Relaxed structures: amorphous SiO2/HfO2 with an oxide layer of 50% B and 50% Ho

Each slab has the added oxide between SiO2 below and HfO2 above. Learned potentials melted, quenched and relaxed it. DFT then relaxed only its middle, for up to 12 steps.

A slab (B4Hf24Ho4O108Si24), relaxed in r2SCAN:
164
Lattice="10.5 0 0 0 10.5 0 0 0 29" pbc="T T F"
O 4.413 2.258 5.241
O 3.94 5.146 5.291
O 2.058 3.404 5.43
O 4.41 7.723 5.545
O 5.436 10.142 5.632
O 2.868 0.084 5.702
O 1.858 6.798 5.7
O 9.622 7.086 5.749
Si 3.628 3.621 5.775
O 0.536 1.276 5.938
O 7.02 7.79 5.907
Si 4.308 0.776 5.99
Si 3.434 6.524 6.027
O 0.703 9.109 6.119
Si 5.616 8.594 6.196
O 10.113 3.799 6.27
Si 0.883 2.815 6.359
O 7.891 5.193 6.38
Si 0.564 7.515 6.377
Si 1.424 10.497 6.438
Si 8.194 6.815 6.5
Si 8.693 3.921 7.044
O 8.135 2.381 7.092
O 3.928 3.719 7.364
O 4.317 1.161 7.581
O 3.536 6.479 7.637
O 5.439 8.671 7.813
O 1.507 2.741 7.875
O 0.491 7.145 7.973
O 1.609 0.13 8.06
O 6.822 0.281 8.109
O 8.406 7.182 8.081
Si 4.563 2.6 8.318
Si 7.302 1.797 8.376
O 6.127 2.892 8.416
O 8.848 4.271 8.604
Si 1.221 1.483 8.862
Si 9.74 7.282 9.02
Si 6.03 9.64 8.963
O 10.132 1.563 9.062
Si 3.644 6.508 9.261
O 5.254 6.606 9.69
O 9.78 8.759 9.706
O 4.112 2.614 9.83
O 2.802 7.838 9.795
O 7.811 1.731 9.927
O 4.844 10.199 9.938
O 7.081 8.947 9.973
Si 8.818 4.712 10.146
O 3.093 5.273 10.135
O 9.694 6.108 10.169
O 1.871 1.527 10.338
Si 9.335 1.837 10.428
O 7.315 5.036 10.652
Si 3.157 2.246 11.042
O 9.463 3.401 10.966
Si 6.024 5.987 10.993
Si 9.942 9.401 11.188
O 9.785 0.552 11.357
Si 2.353 8.052 11.351
Si 4.562 10.168 11.54
Si 7.091 8.73 11.573
O 0.896 8.811 11.639
O 2.757 3.538 11.874
Si 3.272 5.159 11.89
O 4.945 5.218 11.891
O 6.638 7.22 11.895
O 3.917 1.116 11.99
O 3.483 9.056 11.982
O 2.39 6.622 12.084
O 8.637 8.92 12.093
O 6.021 9.801 12.23
O 3.268 5.108 13.669
O 1.166 10.189 14.093
O 1.516 3.535 14.316
B 0.56 9.115 14.315
B 2.464 4.567 14.535
O 10.393 8.066 14.543
Ho 2.271 1.395 14.977
O 8.65 3.617 15.272
O 4.033 2.661 15.485
B 7.441 4.252 15.567
Ho 8.399 1.329 15.724
O 6.385 3.326 15.68
Hf 0.203 3.86 15.805
O 7.293 5.593 15.824
O 0.135 1.89 15.894
O 2.269 5.033 15.868
Ho 8.841 7.354 15.897
B 4.988 3.384 16.048
O 6.67 0.269 16.301
O 10.023 5.729 16.396
O 2.85 0.089 16.509
O 9.347 9.907 16.594
O 4.745 4.278 17.122
Hf 2.916 5.25 17.732
O 0.828 3.873 17.813
O 8.277 1.679 17.973
Ho 6.444 5.555 18.002
O 8.369 7.021 18.025
O 4.397 6.63 18.11
Hf 6.41 0.448 18.171
O 4.709 1.656 18.187
O 8.28 4.329 18.186
Hf 9.797 0.198 18.332
O 1.314 6.487 18.265
Hf 3.152 0.278 18.35
O 1.178 1.075 18.432
Hf 9.952 5.403 18.462
O 5.019 9.57 18.67
O 7.856 9.816 19.071
O 2.96 3.942 19.307
O 2.692 9.072 19.357
O 10.235 9.051 19.373
Hf 1.146 2.714 19.631
Hf 4.512 7.894 19.647
Hf 8.176 2.941 19.675
O 6.268 4.104 19.671
Hf 8.322 8.062 19.731
Hf 4.695 2.888 19.754
Hf 1.263 7.783 19.767
O 10.023 3.987 19.983
O 6.444 7.099 19.996
O 9.821 1.492 20.149
O 6.483 1.577 20.143
O 2.97 1.537 20.212
O 9.905 6.679 20.191
O 2.96 6.707 20.309
O 1.182 2.689 21.836
O 4.684 2.686 21.834
O 8.184 2.686 21.834
O 1.182 7.939 21.843
O 4.682 7.937 21.838
O 8.187 7.936 21.841
O 1.185 0.162 22.033
O 4.685 0.161 22.031
O 8.189 0.16 22.033
O 1.185 5.413 22.036
O 4.684 5.413 22.035
O 8.186 5.411 22.034
Hf 2.935 1.276 22.319
Hf 6.437 1.274 22.318
Hf 9.936 1.276 22.32
Hf 2.934 6.527 22.326
Hf 6.436 6.525 22.325
Hf 9.935 6.527 22.328
Hf 1.184 3.939 23.422
Hf 4.684 3.937 23.42
Hf 8.185 3.937 23.42
Hf 1.185 9.192 23.426
Hf 4.686 9.19 23.422
Hf 8.187 9.189 23.424
O 2.937 2.645 23.789
O 6.435 2.645 23.788
O 9.932 2.644 23.793
O 2.934 5.085 23.849
O 6.435 5.085 23.848
O 9.935 5.085 23.85
O 2.94 7.896 23.798
O 6.433 7.897 23.793
O 9.933 7.894 23.802
O 2.934 10.338 23.846
O 6.437 10.338 23.845
O 9.937 10.336 23.849

A slab (B4Hf24Ho4O108Si24), relaxed in r2SCAN:
164
Lattice="10.5 0 0 0 10.5 0 0 0 29" pbc="T T F"
O 0.461 9.756 5.184
O 0.655 1.933 5.29
O 9.621 7.134 5.379
O 3.019 0.403 5.617
O 9.746 4.379 5.683
Si 1.363 0.512 5.793
Si 9.87 8.713 5.878
O 8.379 9.39 5.868
Si 10.28 2.947 6.274
Si 9.252 5.818 6.327
O 5.738 10.232 6.297
O 7.651 5.815 6.733
O 3.642 8.702 6.735
Si 4.124 10.233 6.674
O 8.962 2.128 6.812
O 4.944 6.432 6.811
Si 7.14 9.61 6.925
O 2.16 6.698 7.274
O 0.056 8.493 7.331
O 1.25 0.537 7.41
Si 3.674 7.267 7.446
Si 6.43 6.566 7.525
O 0.745 3.134 7.59
O 6.796 8.162 7.588
O 10.139 5.967 7.683
Si 0.728 7.141 7.926
O 7.773 0.113 8.038
O 4.055 0.388 8.168
Si 8.644 1.46 8.264
Si 0.999 1.764 8.447
O 10.069 1.192 8.982
O 6.143 5.999 9.047
O 3.961 7.389 9.041
O 7.897 2.322 9.399
O 0.587 7.286 9.508
O 1.95 2.169 9.624
Si 4.537 0.496 9.725
O 2.53 5.396 9.989
O 5.187 1.942 10.054
O 8.253 4.669 10.148
Ho 0.489 4.933 10.082
O 5.647 9.857 10.052
Si 6.792 5.372 10.382
Si 3.346 6.707 10.399
Si 8.59 3.116 10.655
O 3.301 0.38 10.771
O 10.168 3.173 10.816
O 5.714 4.282 10.779
O 8.172 9.582 10.957
Si 2.418 1.714 11.144
Si 0.853 7.616 11.133
O 2.436 7.84 11.143
Si 4.906 3.002 11.276
Si 6.609 9.829 11.353
O 3.311 3.037 11.496
O 4.465 6.427 11.537
O 7.21 6.409 11.53
O 0.182 9.01 11.519
O 0.262 6.26 11.772
O 8.017 2.698 12.1
Si 9.258 9.367 12.172
O 6.526 0.606 12.268
O 1.383 1.442 12.282
O 6.179 8.625 12.365
Si 7.239 7.475 12.71
O 5.442 2.729 12.77
B 4.238 5.996 12.816
O 8.745 8.005 12.943
Si 6.854 1.998 13.027
O 9.303 0.004 13.255
O 3.01 6.06 13.42
O 5.252 5.403 13.468
Ho 0.17 1.392 13.955
B 6.493 5.477 13.97
O 7.382 4.526 14.06
O 6.948 6.851 14.186
Ho 9.422 5.089 14.421
O 7.198 1.775 14.555
O 1.223 4.677 14.873
Si 2.639 5.442 14.875
O 9.843 3.061 15.078
O 3.797 4.417 15.331
O 1.41 1.388 15.807
O 4.863 7.588 15.864
O 2.411 6.62 15.982
Ho 6.729 8.563 16.033
O 5.477 10.266 15.993
Hf 6.38 1.384 16.313
O 8.964 5.809 16.254
Hf 0.802 3.242 16.436
B 3.91 3.63 16.447
O 2.704 9.247 16.447
Si 3.44 7.821 16.486
O 4.971 2.856 16.657
O 7.942 10.406 16.78
O 2.78 3.733 17.317
Hf 1.931 0.222 17.493
O 0.377 4.627 17.889
O 7.507 7.539 17.872
O 0.06 2.034 17.975
O 7.437 2.11 17.977
O 0.076 9.907 17.978
O 3.456 7.373 18.078
O 3.34 1.304 18.236
Hf 9.031 6.014 18.196
O 0.284 7.091 18.247
Hf 8.977 0.648 18.294
Hf 2.049 5.783 18.56
O 4.09 5.001 19.133
O 6.457 4.977 19.064
O 8.918 4.377 19.448
B 5.289 5.596 19.373
O 5.46 9.404 19.415
O 2.078 9.573 19.373
Hf 3.452 2.849 19.484
Hf 7.182 3.176 19.637
Hf 7.172 8.387 19.643
Hf 0.2 8.568 19.57
Hf 0.146 3.239 19.674
Hf 3.719 8.533 19.714
O 8.719 9.669 19.656
O 1.838 4.358 19.909
O 5.356 6.859 20.037
O 8.909 1.878 20.11
O 5.355 2.304 20.068
O 1.939 7.116 20.148
O 8.899 7.132 20.092
O 1.753 1.892 20.177
O 0.123 3.046 21.766
O 3.62 3.047 21.764
O 7.121 3.048 21.764
O 0.125 8.299 21.76
O 3.623 8.297 21.762
O 7.125 8.299 21.761
O 0.122 0.519 21.96
O 3.622 0.52 21.956
O 7.124 0.522 21.958
O 0.119 5.77 21.96
O 3.623 5.771 21.959
O 7.12 5.77 21.959
Hf 1.872 1.634 22.248
Hf 5.373 1.635 22.246
Hf 8.874 1.635 22.249
Hf 1.871 6.884 22.244
Hf 5.372 6.886 22.245
Hf 8.87 6.884 22.246
Hf 3.621 4.298 23.348
Hf 7.119 4.298 23.348
Hf 0.122 9.546 23.347
Hf 3.622 9.548 23.346
Hf 7.123 9.549 23.346
Hf 0.121 4.298 23.35
O 1.872 3.002 23.721
O 5.371 3.002 23.718
O 8.873 3.003 23.721
O 1.871 8.252 23.715
O 5.374 8.254 23.716
O 8.872 8.253 23.717
O 1.873 0.193 23.774
O 5.371 0.194 23.77
O 8.871 0.195 23.775
O 1.871 5.444 23.771
O 5.371 5.444 23.773
O 8.868 5.444 23.774

A slab (B4Hf24Ho4O108Si24), relaxed in r2SCAN:
164
Lattice="10.5 0 0 0 10.5 0 0 0 29" pbc="T T F"
O 3.448 8.718 5.234
O 0.634 7.739 5.389
O 6.03 9.548 5.364
O 8.596 8.468 5.723
O 4.009 0.845 5.831
Si 4.506 9.771 5.946
O 7.993 0.663 5.996
Si 2.166 7.961 5.96
O 9.42 3.087 6.114
Si 7.485 9.611 6.137
O 9.349 5.873 6.206
O 2.666 6.396 6.186
O 3.148 3.468 6.298
Si 9.773 7.464 6.279
O 10.472 0.589 6.38
Si 9.185 1.55 6.674
Si 3.411 1.947 6.893
Si 9.834 4.478 6.92
Si 2.521 4.906 6.895
O 0.948 4.583 7.068
O 1.863 9.152 7.075
Si 1.078 0.036 7.436
O 4.611 9.432 7.543
O 2.069 1.305 7.552
O 7.209 9.273 7.7
O 10.144 7.732 7.856
O 4.399 2.02 8.191
O 8.902 1.745 8.274
O 3.348 5.159 8.252
O 9.188 4.302 8.408
Si 5.838 8.989 8.498
O 0.243 10.16 8.776
O 5.655 7.423 8.886
Si 9.533 2.899 9.244
Si 10.299 8.649 9.229
Si 4.552 1.133 9.557
O 5.452 10.215 9.588
O 0.603 2.569 9.668
Si 3.126 5.031 9.854
O 2.995 0.996 10.176
O 0.866 7.944 10.225
O 9.001 8.798 10.209
O 3.033 3.49 10.289
O 1.71 5.583 10.333
Si 5.588 6.819 10.406
O 5.441 2.096 10.505
Si 1.993 2.283 10.521
O 8.666 2.904 10.574
O 4.346 5.816 10.558
O 6.96 6.012 10.645
O 9.67 5.926 10.719
Si 0.66 6.545 11.061
O 5.404 8.119 11.371
Si 8.287 5.971 11.559
Si 8.784 8.878 11.843
O 7.446 9.794 11.947
Si 5.545 1.905 12.096
O 1.596 2.135 12.108
Si 8.391 3.022 12.139
O 5.09 0.272 12.338
Si 5.936 9.367 12.261
O 8.314 7.378 12.387
O 7.059 2.228 12.518
O 8.194 4.611 12.469
O 0.806 6.632 12.651
O 9.964 9.397 12.778
O 9.573 2.365 13.016
O 4.453 2.588 13.004
Si 0.635 2.387 13.461
O 5.79 8.857 13.777
Ho 3.349 0.988 13.856
O 5.624 6.053 13.922
O 0.954 3.766 14.207
O 1.1 1.066 14.328
O 2.858 9.353 14.257
Ho 0.509 5.814 14.582
Si 5.708 7.488 14.58
Ho 0.542 9.37 14.587
O 8.718 5.772 14.731
B 3.001 8.185 14.939
B 8.434 7.023 15.136
O 6.662 2.335 15.161
O 1.867 7.49 15.192
Ho 6.667 4.787 15.295
O 7.121 7.42 15.458
O 4.276 7.724 15.473
O 9.523 7.807 15.507
O 4.527 1.135 15.661
B 7.93 2.196 15.718
O 4.8 3.608 15.823
O 8.601 1.055 15.937
B 5.388 2.285 15.899
O 8.431 3.42 16.138
O 0.342 5.739 17.244
O 0.352 9.459 17.21
O 5.645 5.744 17.3
O 5.728 2.132 17.39
O 3.087 5.824 17.427
O 3.031 9.326 17.357
O 3.067 2.334 17.543
O 8.319 5.883 17.454
O 5.518 9.307 17.524
Hf 9.528 0.482 17.636
O 0.07 2.344 17.571
O 8.338 9.291 17.553
Hf 4.189 0.511 17.692
Hf 4.136 4.125 17.706
Hf 9.548 4.183 17.684
Hf 4.188 7.602 17.712
Hf 9.41 7.608 17.708
Hf 1.614 5.832 18.916
Hf 6.859 5.828 18.929
Hf 1.607 9.349 18.901
O 7.989 0.779 18.954
Hf 1.592 2.317 18.961
O 7.956 3.917 18.951
Hf 6.871 9.34 18.95
Hf 6.741 2.317 19.078
O 2.707 0.542 19.187
O 2.647 4.101 19.219
O 2.718 7.598 19.161
O 7.946 7.558 19.226
O 0.187 7.594 19.3
O 0.19 0.49 19.407
O 5.424 0.587 19.433
O 5.403 4.063 19.377
O 0.152 4.178 19.419
O 5.429 7.477 19.363
O 1.311 2.328 21.077
O 6.56 2.318 21.078
O 1.313 5.816 21.071
O 6.562 5.82 21.075
O 1.313 9.319 21.076
O 6.563 9.314 21.077
O 4.035 2.317 21.27
O 9.283 2.322 21.268
O 4.037 5.817 21.267
O 9.286 5.82 21.264
O 4.037 9.316 21.268
O 9.288 9.322 21.27
Hf 5.152 0.567 21.561
Hf 10.401 0.573 21.56
Hf 5.152 4.069 21.56
Hf 10.404 4.071 21.558
Hf 5.155 7.567 21.561
Hf 10.404 7.569 21.555
Hf 2.567 2.319 22.659
Hf 7.817 2.319 22.661
Hf 2.568 5.816 22.656
Hf 7.82 5.818 22.658
Hf 2.568 9.316 22.658
Hf 7.818 9.317 22.659
O 1.274 0.574 23.03
O 6.524 0.568 23.03
O 1.276 4.074 23.033
O 6.527 4.071 23.03
O 1.276 7.568 23.027
O 6.527 7.569 23.034
O 3.714 0.565 23.083
O 8.965 0.57 23.086
O 3.717 4.067 23.084
O 8.968 4.069 23.083
O 3.717 7.566 23.084
O 8.968 7.567 23.08

A slab (B4Hf24Ho4O108Si24), relaxed in r2SCAN:
164
Lattice="10.5 0 0 0 10.5 0 0 0 29" pbc="T T F"
O 6.463 9.793 5.3
O 0.962 0.732 5.354
O 8.982 10.395 5.361
O 8.366 7.775 5.538
O 3.79 0.089 5.582
O 9.45 2.54 5.602
O 7.145 3.904 5.681
O 9.337 5.275 5.911
Si 7.912 9.303 5.879
Si 9.97 1.032 5.961
O 4.889 5.607 5.984
O 4.597 8.189 6.028
Si 5.062 9.721 6.138
Si 2.286 0.317 6.218
O 4.737 3.018 6.224
Si 8.681 3.822 6.249
Si 5.747 4.28 6.416
Si 9.066 6.73 6.593
Si 4.341 6.861 6.889
O 0.046 7.358 6.923
O 1.889 9.407 6.929
O 2.49 1.681 7.091
O 2.732 6.909 7.235
Si 3.699 2.698 7.414
Si 1.471 7.931 7.487
O 7.829 9.237 7.513
O 9.979 0.842 7.577
O 5.452 10.163 7.677
O 8.748 3.639 7.869
O 8.011 6.479 7.853
O 3.157 4.156 7.954
O 6.177 4.528 7.967
O 5.326 6.929 8.199
O 4.516 2.015 8.633
O 0.675 4.201 8.593
Si 6.609 5.971 8.573
Si 6.807 9.943 8.568
O 7.667 0.777 8.968
Si 9.298 0.776 9.04
Si 9.757 3.625 9.118
Si 2.158 4.095 9.219
O 1.253 8.106 9.152
O 2.259 2.533 9.733
O 9.82 9.898 9.74
O 9.774 2.136 9.78
O 6.539 9.172 9.937
Si 3.648 1.725 9.977
O 3.493 0.102 10.183
O 2.502 5.274 10.205
O 6.766 6.108 10.165
O 9.21 4.62 10.257
Si 0.116 8.619 10.28
O 9.761 7.223 10.532
Si 9.488 5.802 11.29
O 4.157 2.252 11.429
Ho 2.214 6.946 11.384
Si 6.714 9.494 11.526
O 0.891 8.815 11.688
Si 3.867 9.984 11.655
Si 6.767 6.449 11.755
O 3.635 8.425 11.85
O 7.992 10.38 11.892
O 5.406 10.278 12.045
O 0.341 5.44 12.152
O 6.848 8.03 12.183
O 1.927 3.158 12.258
O 8.226 5.901 12.287
O 5.509 5.87 12.511
O 2.938 0.446 12.687
Si 3.119 2.139 12.727
Si 1.407 4.492 13.008
B 8.444 0.474 13.07
O 2.601 5.574 13.134
O 9.752 0.437 13.33
Ho 1.079 10.171 13.753
O 4.023 2.676 13.932
O 7.538 1.019 13.956
Ho 4.344 6.276 14.179
O 1.6 1.714 14.334
O 0.776 4 14.409
B 0.758 2.652 14.84
B 4.85 2.974 14.939
O 2.815 7.685 14.886
O 5.079 4.346 15.152
O 6.359 6.155 15.629
Hf 7.146 0.578 15.817
O 5.441 2.097 15.778
O 10.352 2.385 15.816
O 5.901 9.455 15.819
O 1.137 9.442 15.901
O 8.482 9.512 15.852
B 5.975 4.91 16.11
Hf 7.237 7.936 16.153
Si 2.11 8.169 16.23
O 1.15 7.161 17.134
O 6.249 4.268 17.249
O 8.557 1.099 17.416
O 3.301 8.393 17.377
O 3.585 4.056 17.575
O 8.746 7.54 17.559
Ho 10.068 9.818 17.572
O 6.136 0.752 17.719
Hf 9.951 2.711 17.728
O 8.841 4.496 17.666
O 6.136 7.891 17.738
O 3.636 0.775 17.75
Hf 4.812 2.545 17.884
Hf 4.971 9.597 17.987
O 0.825 4.158 18.144
Hf 10.222 5.965 18.133
O 0.689 1.255 18.334
O 1.192 9.361 19.047
Hf 2.315 0.615 19.237
Hf 7.411 4.405 19.176
Hf 2.552 4.491 19.185
Hf 2.384 7.741 19.216
Hf 7.519 0.841 19.265
O 6.254 2.689 19.334
Hf 7.47 7.756 19.304
O 6.479 6.056 19.512
O 1.131 6.193 19.536
O 6.34 9.581 19.536
O 8.876 9.689 19.521
O 8.881 2.57 19.624
O 3.406 2.56 19.652
O 3.653 6.132 19.657
O 8.989 6.13 19.719
O 3.69 9.491 19.688
O 2.504 0.841 21.345
O 7.757 0.846 21.331
O 7.757 4.342 21.331
O 2.507 7.828 21.344
O 7.759 7.84 21.328
O 2.504 4.33 21.352
O 5.027 0.842 21.528
O 10.281 0.842 21.54
O 5.029 4.34 21.534
O 10.282 4.34 21.543
O 5.03 7.838 21.524
O 10.285 7.843 21.535
Hf 3.909 2.59 21.83
Hf 9.166 2.592 21.822
Hf 3.912 6.088 21.829
Hf 9.167 6.092 21.819
Hf 3.914 9.589 21.822
Hf 9.169 9.592 21.82
Hf 1.249 0.838 22.931
Hf 6.498 0.843 22.913
Hf 1.247 4.337 22.936
Hf 6.501 4.343 22.916
Hf 1.249 7.838 22.929
Hf 6.5 7.842 22.91
O 2.54 2.583 23.309
O 5.349 2.592 23.35
O 7.788 2.596 23.288
O 2.539 6.087 23.304
O 5.349 6.096 23.35
O 7.789 6.096 23.282
O 2.541 9.584 23.292
O 5.349 9.592 23.343
O 7.788 9.593 23.28
O 0.097 2.59 23.36
O 0.097 6.093 23.356
O 0.098 9.59 23.357

A slab (B4Hf24Ho4O108Si24), relaxed in r2SCAN:
164
Lattice="10.5 0 0 0 10.5 0 0 0 29" pbc="T T F"
O 3.967 4.629 5.218
O 3.258 1.998 5.453
O 1.226 3.705 5.509
O 4.621 7.228 5.55
Si 2.859 3.557 5.812
O 6.643 5.344 5.88
Si 5.016 5.669 5.965
O 6.356 9.007 6.215
O 9.648 1.973 6.281
O 9.304 4.615 6.261
O 8.404 7.239 6.318
O 3.869 9.921 6.269
O 8.76 9.915 6.442
Si 10.417 3.417 6.491
Si 4.815 8.59 6.484
Si 8.084 5.656 6.645
Si 3.644 0.997 6.699
Si 7.81 8.662 6.847
Si 8.967 0.831 7.23
O 5.014 1.647 7.288
O 2.965 3.715 7.424
O 4.716 5.544 7.542
O 2.458 1.23 7.842
O 7.546 1.38 7.788
O 0.539 3.223 8.01
O 4.599 8.04 8.014
O 2.336 6.853 8.198
O 8.011 5.58 8.274
Si 6.07 1.26 8.435
Si 2.073 2.758 8.376
Si 3.93 6.607 8.44
O 9.85 0.458 8.524
O 7.625 8.585 8.48
O 5.637 10.237 8.804
O 10.43 6.488 8.998
O 0.984 8.976 9.089
Si 1.235 7.398 9.259
O 5.906 2.417 9.534
Si 9.022 5.917 9.495
Si 6.629 9.211 9.591
O 2.486 3.196 9.844
Si 0.164 10.201 9.757
O 4.048 6.263 10.03
O 1.066 0.878 10.433
O 8.538 7.142 10.404
O 9.02 4.668 10.521
O 6.158 8.02 10.614
O 7.291 10.267 10.651
O 1.775 7.269 10.779
Si 5.759 2.73 11.095
O 9.992 9.474 11.104
Si 2.933 3.569 11.333
Si 3.072 6.492 11.354
O 4.549 3.717 11.456
Si 7.366 7.321 11.471
O 7.108 3.327 11.675
O 5.442 1.313 11.8
O 2.471 5.025 11.828
Si 8.125 4.549 11.883
Si 1.391 1.11 12.033
O 7.045 5.835 12.046
Si 6.645 0.281 12.053
O 2.392 2.381 12.257
O 8.115 8.337 12.513
O 3.794 7.159 12.617
Si 9.719 8.791 12.575
O -0.001 1.726 12.706
O 1.96 10.289 12.691
O 7.862 1.005 12.775
O 5.869 9.65 12.945
O 9.011 4.391 13.169
O 0.043 7.681 13.397
Si 9.291 0.99 13.492
O 9.72 9.961 13.712
B 6.603 8.869 13.864
Ho 3.497 9.388 13.853
O 6.255 7.559 14.015
Ho 4.921 5.698 14.055
O 3.788 0.751 14.789
Ho 10.059 3.705 14.815
O 9.108 1.713 14.903
O 5.121 3.478 14.888
O 7.219 9.481 14.917
O 3.139 5.589 15.149
O 1.855 3.559 15.348
B 1.972 4.977 15.288
O 0.732 5.638 15.327
Hf 0.167 7.687 15.455
O 2.169 8.317 15.504
O 4.512 8.255 15.693
Hf 3.522 2.325 15.821
O 8.636 7.212 15.843
O 6.117 5.77 15.918
Hf 6.598 7.796 16.122
O 8.572 4.257 16.23
B 3.292 7.985 16.267
Ho 8.257 0.38 16.468
Hf 6.299 3.82 16.471
O 10.229 9.494 16.522
O 7.109 2.052 17.148
O 10.357 1.172 17.419
Hf 8.757 5.856 17.392
O 6.886 9.397 17.406
O 2.978 1.297 17.47
O 4.627 3.156 17.473
O 0.033 6.95 17.549
O 3.24 7.516 17.536
B 0.112 10.298 17.561
O 7.077 6.952 18.022
O 7.137 4.345 18.442
O 0.339 9.896 18.855
O 8.281 0.602 19.066
Hf 3.813 1.996 19.084
O 5.533 0.719 19.231
Hf 7.052 2.319 19.182
Hf 6.892 9.667 19.32
Hf 10.424 1.566 19.446
O 9.036 5.998 19.416
Hf 3.699 7.296 19.413
Hf 10.362 7.671 19.402
O 4.866 5.758 19.485
O 1.734 2.466 19.744
Hf 6.808 5.891 19.67
O 8.952 2.895 19.886
O 5.282 8.419 19.905
O 5.328 3.119 20
O 1.797 7.899 19.953
O 8.616 8.554 19.954
O 0.012 1.725 21.552
O 3.517 1.726 21.556
O 7.014 1.728 21.555
O 0.015 6.975 21.552
O 3.516 6.976 21.555
O 7.01 6.976 21.556
O 0.016 4.251 21.747
O 3.518 4.253 21.747
O 7.011 4.254 21.749
O 0.015 9.503 21.747
O 3.517 9.502 21.748
O 7.013 9.504 21.746
Hf 1.767 3.137 22.035
Hf 5.264 3.135 22.039
Hf 8.764 3.137 22.036
Hf 1.765 8.388 22.033
Hf 5.265 8.386 22.037
Hf 8.764 8.388 22.036
Hf 0.016 0.475 23.136
Hf 3.517 0.472 23.139
Hf 7.015 0.473 23.139
Hf 0.016 5.722 23.135
Hf 3.517 5.722 23.138
Hf 7.014 5.722 23.14
O 1.761 1.768 23.509
O 5.269 1.766 23.515
O 8.767 1.767 23.511
O 1.762 7.016 23.505
O 5.265 7.015 23.513
O 8.767 7.014 23.506
O 1.768 4.574 23.562
O 5.263 4.572 23.57
O 8.764 4.573 23.562
O 1.767 9.827 23.56
O 5.266 9.823 23.566
O 8.764 9.825 23.562

A slab (B4Hf24Ho4O108Si24), relaxed in r2SCAN:
164
Lattice="10.5 0 0 0 10.5 0 0 0 29" pbc="T T F"
O 2.502 4.258 5.052
O 5.231 5.897 5.274
O 10.445 3.09 5.47
Si 3.899 4.96 5.701
O 7.493 2.953 5.895
O 7.966 6.501 5.93
O 4.702 3.563 6.029
Si 1.437 3.488 6.065
Si 9.06 3.06 6.41
Si 6.396 6.218 6.418
O 0.376 6.528 6.443
O 2.119 2.193 6.729
O 3.147 6.063 6.674
Si 6.14 3.351 6.778
Si 9.309 6.097 6.813
O 9.16 4.525 7.055
O 5.918 7.503 7.273
O 9.197 1.808 7.444
O 1.319 4.409 7.424
O 6.425 4.864 7.355
Si 1.668 5.991 7.364
O 5.834 2.175 7.847
O 5.696 10.062 8.012
O 3.481 0.656 8.093
Si 2.323 1.757 8.281
O 9.209 6.753 8.262
Si 6.169 8.598 8.433
Si 5.029 0.92 8.512
O 7.749 8.847 8.624
O 0.892 1.212 8.803
O 1.892 6.64 8.844
Si 9.854 1.72 8.926
Si 8.772 7.777 9.399
O 2.838 2.72 9.507
O 9.357 3.154 9.484
O 5.491 8.402 9.874
O 4.984 1.378 10.104
Si 0.819 6.573 10.122
O 10.266 7.863 10.127
O 9.466 0.702 10.185
O 0.041 5.163 10.266
O 7.773 7.17 10.511
O 5.43 6.044 10.645
Si 3.894 2.438 10.72
Si 9.819 3.854 10.862
Si 6.22 7.409 10.908
O 4.369 3.881 11.209
O 1.752 6.419 11.41
O 0.111 2.624 11.628
Si 9.931 1.102 11.733
O 8.624 4.305 11.843
Si 4.924 5.193 11.908
O 3.353 1.811 12.119
O 0.536 0.081 12.443
O 6.143 7.956 12.423
O 8.607 1.137 12.618
O 3.919 6.255 12.729
O 2.143 8.448 12.732
O 6.242 4.92 12.793
Si 2.344 6.844 12.817
Si 7.858 5.018 13.061
O 8.304 6.604 13.123
Si 1.529 9.751 13.423
Si 3.655 1.432 13.648
Si 7.2 7.684 13.66
O 2.846 0.061 13.874
Ho 7.274 0.582 14.052
O 7.76 9.085 14.122
O 5.152 1.15 14.195
O 4.067 4.098 14.173
O 1.85 6.326 14.246
O 8.066 4.426 14.529
O 6.438 6.865 14.864
O 0.935 9.373 14.939
O 2.959 2.229 14.972
B 3.266 3.592 15.099
Ho 4.255 6.065 15.083
O 8.437 1.629 15.721
O 0.224 0.941 15.852
B 1.142 10.406 15.897
B 9.423 0.649 16.128
Hf 7.39 5.465 16.123
O 3.233 7.712 16.052
O 2.836 4.322 16.185
Ho 0.922 6.964 16.248
Ho 4.231 0.909 16.519
O 6.564 3.509 16.503
O 9.362 5.872 16.582
O 5.066 9.257 16.629
O 9 10.025 16.674
O 2.191 10.445 16.758
Si 7.403 2.203 16.9
O 5.417 5.709 16.882
B 4.071 8.359 16.905
O 6.357 1.006 17.221
O 1.049 5.567 17.902
O 0.69 8.425 17.863
O 4.118 2.811 18.113
O 8.31 2.662 18.157
Hf 2.373 4.115 18.212
O 7.565 5.215 18.238
O 0.602 3.086 18.323
Hf 9.659 4.677 18.305
O 3.818 8.146 18.257
O 7.557 8.144 18.31
Hf 5.585 4.569 18.542
O 4.085 0.13 18.557
Hf 9.406 9.224 18.555
Hf 6.137 9.729 18.678
Hf 2.162 9.616 18.86
O 3.695 5.383 19.046
O 0.26 0.156 19.09
O 7.983 0.101 19.162
Hf 4.12 1.689 19.918
O 9.408 5.697 19.891
Hf 7.793 6.856 19.92
Hf 0.705 1.901 19.974
Hf 7.576 1.868 19.979
O 5.91 5.96 20.001
Hf 4.175 7.14 19.982
O 2.373 0.669 20.205
O 5.863 0.678 20.156
O 2.404 3.187 20.235
O 5.937 3.181 20.164
O 5.759 8.48 20.286
O 9.385 2.807 20.433
O 2.537 8.375 20.384
O 9.173 8.383 20.366
O 0.627 1.95 22.039
O 4.125 1.95 22.04
O 7.627 1.952 22.039
O 0.628 7.2 22.041
O 4.126 7.2 22.042
O 7.63 7.201 22.041
O 0.633 4.477 22.236
O 4.131 4.476 22.236
O 7.632 4.479 22.233
O 0.631 9.726 22.235
O 4.13 9.726 22.236
O 7.631 9.727 22.233
Hf 2.381 3.362 22.525
Hf 5.881 3.363 22.523
Hf 9.381 3.364 22.523
Hf 2.38 8.612 22.527
Hf 5.88 8.614 22.525
Hf 9.38 8.613 22.526
Hf 0.631 0.699 23.623
Hf 4.131 0.699 23.624
Hf 7.632 0.7 23.622
Hf 0.633 5.948 23.626
Hf 4.133 5.947 23.626
Hf 7.633 5.948 23.625
O 2.377 1.992 23.998
O 5.878 1.993 23.994
O 9.378 1.993 23.995
O 5.884 4.801 24.049
O 9.382 4.802 24.049
O 2.378 7.242 24.001
O 5.879 7.243 23.997
O 9.381 7.243 23.999
O 2.382 10.051 24.05
O 5.883 10.052 24.049
O 9.381 10.051 24.049
O 2.384 4.8 24.051
